Relaxed crystal structures

Ba6Pt2Zn (P-31m), relaxed in r2SCAN:
{"group": "P-31m", "cell": {"a": 8.002, "c": 7.606}, "sites": [["Ba", "6k", 0.35, 0, 0.231], ["Pt", "2c", "1/3", "2/3", 0], ["Zn", "1b", 0, 0, 0.5]]}

Ba6Rh2Au (P-31m), relaxed in r2SCAN:
{"group": "P-31m", "cell": {"a": 7.743, "c": 7.547}, "sites": [["Ba", "6k", 0.3458, 0, 0.2274], ["Rh", "2c", "1/3", "2/3", 0], ["Au", "1b", 0, 0, 0.5]]}

Ba6Rh2Ag (P-31m), relaxed in r2SCAN:
{"group": "P-31m", "cell": {"a": 7.803, "c": 7.649}, "sites": [["Ba", "6k", 0.3513, 0, 0.2239], ["Rh", "2c", "1/3", "2/3", 0], ["Ag", "1b", 0, 0, 0.5]]}

Hf6CO2 (P-31m), relaxed in r2SCAN:
{"group": "P-31m", "cell": {"a": 5.607, "c": 5.143}, "sites": [["Hf", "6k", 0.3287, 0, 0.2473], ["C", "1a", 0, 0, 0], ["O", "2d", "1/3", "2/3", 0.5]]}
